Relaxed structures from a DFT study of CpH adsorbed on α-cristobalite SiO2(101) with 4.9 single silanols per nm²

They can include metastable forms and reference structures, such as a clean host or a free molecule. Learned potentials proposed many of the starting structures, and made any amorphous part.

A slab (C5H22O64Si32), relaxed in r2SCAN+rVV10 with the first 40 atoms held:
123
Lattice="12.8567 0 0 -2.0524 12.6918 0 0 0 29" pbc="T T F"
H 7.08 2.814 5
H 3.353 5.987 5
H -0.375 9.16 5
H 8.755 12.333 5
H 1.73 0.184 5.474
H 10.859 3.357 5.474
H 7.132 6.53 5.474
H 3.405 9.703 5.474
O 5.86 1.102 6.332
O 2.133 4.275 6.332
O 11.262 7.448 6.332
O 7.535 10.621 6.332
Si 6.589 2.542 6.355
Si 2.862 5.715 6.355
Si -0.866 8.888 6.355
Si 8.264 12.061 6.355
Si 2.254 0.294 6.843
O 9.267 0.518 6.773
Si 11.383 3.467 6.843
O 5.539 3.691 6.773
Si 7.656 6.64 6.843
O 1.812 6.864 6.773
Si 3.929 9.813 6.843
O 10.941 10.037 6.773
O 0 2.816 6.898
O 9.129 5.989 6.898
O 5.402 9.162 6.898
O 1.675 12.335 6.898
Si 5.232 0.017 7.345
O 2.383 1.84 7.29
Si 1.505 3.19 7.345
O 11.512 5.013 7.29
Si 10.634 6.363 7.345
O 7.785 8.186 7.29
Si 6.907 9.536 7.345
O 4.058 11.358 7.29
O 7.806 2.577 7.414
O 4.078 5.75 7.414
O 0.351 8.923 7.414
O 9.48 12.096 7.414
Si 1.646 8.065 7.847
Si 9.105 1.719 7.855
O 10.408 2.673 7.864
Si 5.376 4.894 7.855
O 6.682 5.845 7.864
O 2.953 9.015 7.866
Si 10.782 11.239 7.853
O -0.774 12.195 7.862
O 5.259 0.651 8.827
O 1.54 3.833 8.822
O 10.652 6.994 8.829
O 6.941 10.147 8.836
O 1.4 7.488 9.334
O 8.911 1.155 9.359
O 5.17 4.35 9.364
O 10.609 10.675 9.355
O 0.077 2.144 10.201
O 9.203 5.323 10.247
O 1.794 11.63 10.233
Si 4.602 0.371 10.269
Si 0.86 3.561 10.251
Si 9.989 6.743 10.275
O 5.487 8.48 10.265
Si 6.29 9.889 10.288
O 3.559 1.556 10.615
O -0.168 4.755 10.592
O 8.978 7.949 10.624
O 5.273 11.106 10.605
Si 9.382 1.351 10.898
Si 5.636 4.525 10.906
Si 1.913 7.655 10.856
Si 11.081 10.884 10.892
O 3.383 7.015 11.005
O 10.863 0.754 11.128
O 7.114 3.918 11.119
O -0.303 10.274 11.143
O 9.483 2.913 11.299
O 2.049 9.208 11.281
O -1.661 12.45 11.279
O 5.763 0.397 11.395
Si 12.408 1.131 11.361
O 2.016 3.565 11.385
Si 8.655 4.296 11.382
O 5.733 6.073 11.366
O 11.154 6.738 11.397
Si 4.894 7.457 11.374
O 7.443 9.9 11.419
Si 1.252 10.61 11.379
Si 3.331 2.693 11.745
Si -0.388 5.869 11.748
O 8.345 0.543 11.842
O 4.604 3.685 11.829
O 0.885 6.867 11.828
Si 8.789 9.071 11.787
O 10.026 10.111 11.83
Si 5.033 12.223 11.751
O -0.23 1.863 12.805
O 8.817 4.997 12.845
O 5.027 8.273 12.772
O 1.501 11.295 12.839
H 2.419 11.282 13.147
H 0.665 1.801 13.168
O 2.979 1.994 13.174
H -0.463 4.193 13.227
H 9.714 5.048 13.2
O -0.678 5.132 13.17
O 8.678 8.376 13.242
O 4.689 11.482 13.161
H 3.337 1.114 13.338
H 8.408 7.453 13.269
H 5.038 10.587 13.265
H 2.435 5.171 13.528
H 4.871 7.827 13.62
H 2.254 7.798 14.009
C 3.034 5.782 14.187
H 4.888 4.668 14.36
C 4.289 5.531 14.613
C 2.566 7.074 14.772
H 1.676 6.93 15.4
C 4.728 6.627 15.475
C 3.738 7.542 15.574
H 5.695 6.681 15.957
H 3.757 8.458 16.147

A slab (C5H22O64Si32), relaxed in r2SCAN+rVV10 with the first 40 atoms held:
123
Lattice="12.8567 0 0 -2.0524 12.6918 0 0 0 29" pbc="T T F"
H 7.08 2.814 5
H 3.353 5.987 5
H -0.375 9.16 5
H 8.755 12.333 5
H 1.73 0.184 5.474
H 10.859 3.357 5.474
H 7.132 6.53 5.474
H 3.405 9.703 5.474
O 5.86 1.102 6.332
O 2.133 4.275 6.332
O 11.262 7.448 6.332
O 7.535 10.621 6.332
Si 6.589 2.542 6.355
Si 2.862 5.715 6.355
Si -0.866 8.888 6.355
Si 8.264 12.061 6.355
Si 2.254 0.294 6.843
O 9.267 0.518 6.773
Si 11.383 3.467 6.843
O 5.539 3.691 6.773
Si 7.656 6.64 6.843
O 1.812 6.864 6.773
Si 3.929 9.813 6.843
O 10.941 10.037 6.773
O 0 2.816 6.898
O 9.129 5.989 6.898
O 5.402 9.162 6.898
O 1.675 12.335 6.898
Si 5.232 0.017 7.345
O 2.383 1.84 7.29
Si 1.505 3.19 7.345
O 11.512 5.013 7.29
Si 10.634 6.363 7.345
O 7.785 8.186 7.29
Si 6.907 9.536 7.345
O 4.058 11.358 7.29
O 7.806 2.577 7.414
O 4.078 5.75 7.414
O 0.351 8.923 7.414
O 9.48 12.096 7.414
Si 10.775 11.238 7.848
Si 9.107 1.72 7.853
O 10.408 2.677 7.863
Si 5.377 4.892 7.855
O 6.68 5.846 7.864
Si 1.649 8.066 7.854
O 2.954 9.018 7.865
O -0.774 12.188 7.866
O 5.266 0.628 8.837
O 1.533 3.827 8.826
O 10.67 7.007 8.821
O 6.923 10.168 8.829
O 10.532 10.662 9.335
O 8.932 1.156 9.355
O 5.185 4.329 9.359
O 1.441 7.51 9.358
O 0.12 2.12 10.234
O 9.212 5.321 10.203
Si 4.618 0.381 10.291
Si 0.88 3.55 10.27
Si 9.993 6.738 10.252
O 5.475 8.502 10.252
Si 6.263 9.919 10.277
O 1.754 11.669 10.274
O 3.606 1.6 10.609
O -0.16 4.738 10.617
O 8.965 7.931 10.595
O 5.254 11.127 10.627
Si 9.411 1.366 10.889
Si 5.661 4.528 10.896
Si 1.915 7.691 10.896
Si 11.045 10.835 10.858
O -0.344 10.183 11.004
O 10.883 0.754 11.132
O 7.14 3.927 11.124
O 3.39 7.082 11.11
O 9.527 2.932 11.275
O 5.766 6.091 11.294
O 2.011 9.243 11.339
O -1.668 12.389 11.271
O 5.77 0.385 11.422
Si 12.437 1.094 11.376
O 2.04 3.579 11.396
Si 8.686 4.304 11.359
O 11.151 6.744 11.385
Si 4.929 7.469 11.381
O 7.431 9.915 11.397
Si 1.171 10.626 11.366
Si -0.391 5.873 11.747
Si 8.747 9.047 11.749
O 8.356 0.598 11.832
Si 3.363 2.716 11.757
O 4.623 3.727 11.845
O 0.878 6.872 11.835
O 10.02 10.044 11.829
Si 5.067 12.251 11.79
O -0.182 1.783 12.835
O 8.903 5.032 12.806
O 5.076 8.162 12.848
O 1.3 11.385 12.795
H 0.724 1.733 13.172
O 3.019 1.983 13.169
H 9.797 4.966 13.17
O -0.741 5.172 13.176
H 8.674 7.375 13.232
H 5.969 8.225 13.208
O 8.457 8.313 13.173
H -0.782 8.745 13.162
O 4.962 11.562 13.248
H 3.391 1.102 13.302
H -0.385 4.291 13.335
H 4.644 10.655 13.286
H 1.15 10.848 13.593
C -0.686 8.71 14.254
H -1.058 7.715 14.538
H 1.549 8.279 14.452
C 0.718 8.913 14.727
H 10.349 9.966 14.791
C -1.448 9.806 14.923
C 0.743 9.973 15.567
C -0.602 10.531 15.682
H 1.614 10.35 16.088
H -0.86 11.39 16.286

A slab (C5H22O64Si32), relaxed in r2SCAN+rVV10 with the first 40 atoms held:
123
Lattice="12.8567 0 0 -2.0524 12.6918 0 0 0 29" pbc="T T F"
H 7.08 2.814 5
H 3.353 5.987 5
H -0.375 9.16 5
H 8.755 12.333 5
H 1.73 0.184 5.474
H 10.859 3.357 5.474
H 7.132 6.53 5.474
H 3.405 9.703 5.474
O 5.86 1.102 6.332
O 2.133 4.275 6.332
O 11.262 7.448 6.332
O 7.535 10.621 6.332
Si 6.589 2.542 6.355
Si 2.862 5.715 6.355
Si -0.866 8.888 6.355
Si 8.264 12.061 6.355
Si 2.254 0.294 6.843
O 9.267 0.518 6.773
Si 11.383 3.467 6.843
O 5.539 3.691 6.773
Si 7.656 6.64 6.843
O 1.812 6.864 6.773
Si 3.929 9.813 6.843
O 10.941 10.037 6.773
O 0 2.816 6.898
O 9.129 5.989 6.898
O 5.402 9.162 6.898
O 1.675 12.335 6.898
Si 5.232 0.017 7.345
O 2.383 1.84 7.29
Si 1.505 3.19 7.345
O 11.512 5.013 7.29
Si 10.634 6.363 7.345
O 7.785 8.186 7.29
Si 6.907 9.536 7.345
O 4.058 11.358 7.29
O 7.806 2.577 7.414
O 4.078 5.75 7.414
O 0.351 8.923 7.414
O 9.48 12.096 7.414
Si 10.776 11.238 7.85
Si 9.108 1.72 7.851
O 10.408 2.677 7.862
Si 5.377 4.89 7.852
O 6.679 5.847 7.864
Si 1.65 8.065 7.852
O 2.953 9.02 7.865
O -0.774 12.188 7.865
O 5.269 0.64 8.831
O 1.537 3.833 8.824
O 10.672 7.011 8.82
O 6.895 10.171 8.831
O 5.187 4.299 9.344
O 10.544 10.665 9.342
O 8.938 1.154 9.352
O 1.453 7.497 9.354
O 0.122 2.135 10.233
O 9.192 5.348 10.204
Si 4.611 0.398 10.28
Si 0.88 3.566 10.267
Si 9.989 6.757 10.253
O 5.462 8.539 10.304
Si 6.255 9.953 10.297
O 1.759 11.68 10.261
O 3.59 1.612 10.593
O -0.155 4.758 10.61
O 8.977 7.964 10.589
O 5.261 11.168 10.667
Si 9.423 1.383 10.881
Si 5.669 4.518 10.875
Si 1.922 7.688 10.891
Si 11.054 10.844 10.867
O -0.333 10.199 11.026
O 10.891 0.764 11.133
O 7.145 3.914 11.117
O 3.392 7.076 11.136
O 9.549 2.953 11.244
O 5.777 6.087 11.227
Si 8.687 4.312 11.35
O 2.026 9.248 11.309
O -1.659 12.402 11.27
O 5.754 0.419 11.419
Si 12.444 1.106 11.374
O 2.039 3.595 11.396
O 11.144 6.749 11.387
Si 4.939 7.457 11.396
O 7.447 9.955 11.39
Si 1.188 10.63 11.352
Si 3.362 2.729 11.744
Si -0.393 5.888 11.746
O 8.366 0.634 11.834
O 4.628 3.732 11.835
O 0.873 6.893 11.837
Si 8.749 9.073 11.75
O 10.03 10.06 11.844
Si 5.06 12.309 11.812
O -0.172 1.796 12.833
O 8.899 5.022 12.806
O 1.368 11.385 12.783
O 5.104 8.05 12.897
H 0.741 1.767 13.155
O 3.022 1.99 13.157
H 9.795 4.968 13.165
O -0.731 5.175 13.172
H 8.668 7.401 13.236
H 6 8.261 13.188
O 8.421 8.331 13.16
H 3.405 1.113 13.283
H -0.39 4.284 13.31
O 4.958 11.701 13.301
H 1.175 10.883 13.594
H 4.159 11.238 13.578
H 2.581 8.448 13.715
C 2.416 8.632 14.783
H 0.134 8.703 14.845
C 1.067 9.197 15.081
H 2.562 7.653 15.258
H 4.431 9.574 15.267
C 3.356 9.661 15.314
C 1.22 10.384 15.711
C 2.645 10.676 15.849
H 0.422 11.021 16.07
H 3.049 11.566 16.312

A slab (C5H22O64Si32), relaxed in r2SCAN+rVV10 with the first 40 atoms held:
123
Lattice="12.8567 0 0 -2.0524 12.6918 0 0 0 29" pbc="T T F"
H 7.08 2.814 5
H 3.353 5.987 5
H -0.375 9.16 5
H 8.755 12.333 5
H 1.73 0.184 5.474
H 10.859 3.357 5.474
H 7.132 6.53 5.474
H 3.405 9.703 5.474
O 5.86 1.102 6.332
O 2.133 4.275 6.332
O 11.262 7.448 6.332
O 7.535 10.621 6.332
Si 6.589 2.542 6.355
Si 2.862 5.715 6.355
Si -0.866 8.888 6.355
Si 8.264 12.061 6.355
Si 2.254 0.294 6.843
O 9.267 0.518 6.773
Si 11.383 3.467 6.843
O 5.539 3.691 6.773
Si 7.656 6.64 6.843
O 1.812 6.864 6.773
Si 3.929 9.813 6.843
O 10.941 10.037 6.773
O 0 2.816 6.898
O 9.129 5.989 6.898
O 5.402 9.162 6.898
O 1.675 12.335 6.898
Si 5.232 0.017 7.345
O 2.383 1.84 7.29
Si 1.505 3.19 7.345
O 11.512 5.013 7.29
Si 10.634 6.363 7.345
O 7.785 8.186 7.29
Si 6.907 9.536 7.345
O 4.058 11.358 7.29
O 7.806 2.577 7.414
O 4.078 5.75 7.414
O 0.351 8.923 7.414
O 9.48 12.096 7.414
Si 1.646 8.065 7.849
Si 9.105 1.718 7.855
O 10.408 2.673 7.864
Si 5.376 4.894 7.854
O 6.682 5.845 7.865
O 2.954 9.014 7.866
Si 10.782 11.239 7.852
O -0.774 12.195 7.862
O 5.261 0.652 8.827
O 1.541 3.831 8.822
O 10.647 6.995 8.829
O 6.943 10.148 8.836
O 1.402 7.491 9.338
O 8.91 1.153 9.357
O 5.168 4.349 9.362
O 10.608 10.675 9.355
O 0.078 2.144 10.201
O 1.798 11.628 10.229
Si 4.606 0.368 10.268
Si 0.861 3.56 10.253
O 9.202 5.324 10.25
Si 9.987 6.744 10.276
O 5.503 8.473 10.265
Si 6.296 9.888 10.289
O 3.563 1.552 10.617
O -0.166 4.753 10.594
O 8.976 7.95 10.628
O 5.273 11.1 10.607
Si 9.384 1.348 10.895
Si 5.637 4.521 10.902
Si 1.915 7.656 10.863
Si 11.084 10.884 10.89
O 3.386 7.016 11.001
O 10.864 0.75 11.124
O 7.114 3.914 11.114
O -0.3 10.273 11.137
O 9.484 2.911 11.296
O 2.053 9.209 11.285
O -1.658 12.449 11.278
O 5.766 0.393 11.395
Si 12.409 1.129 11.359
O 2.018 3.559 11.387
Si 8.655 4.293 11.382
O 5.728 6.066 11.375
O 11.155 6.741 11.394
Si 4.895 7.456 11.372
O 7.447 9.904 11.42
Si 1.254 10.609 11.377
Si 3.334 2.689 11.746
Si -0.39 5.87 11.748
O 8.348 0.54 11.84
O 4.604 3.686 11.831
O 0.884 6.865 11.827
Si 8.793 9.075 11.79
O 10.032 10.112 11.831
Si 5.036 12.22 11.752
O -0.233 1.858 12.806
O 8.81 4.988 12.848
O 5.042 8.265 12.772
O 1.498 11.305 12.833
H 0.66 1.793 13.173
O 2.991 1.99 13.178
H -0.46 4.204 13.242
O -0.695 5.137 13.168
H 9.706 5.053 13.2
O 8.687 8.388 13.248
H 2.412 11.278 13.152
O 4.695 11.482 13.164
H 3.33 1.1 13.324
H 8.371 7.48 13.287
H 5.053 10.592 13.271
H 2.458 5.024 13.627
H 4.781 7.862 13.616
H 5.111 5.243 13.973
C 3.011 5.708 14.254
H 1.633 7.367 14.48
C 2.591 6.912 14.69
C 4.388 5.45 14.772
H 4.416 4.557 15.411
C 4.71 6.688 15.546
C 3.647 7.521 15.495
H 3.574 8.489 15.975
H 5.64 6.854 16.07
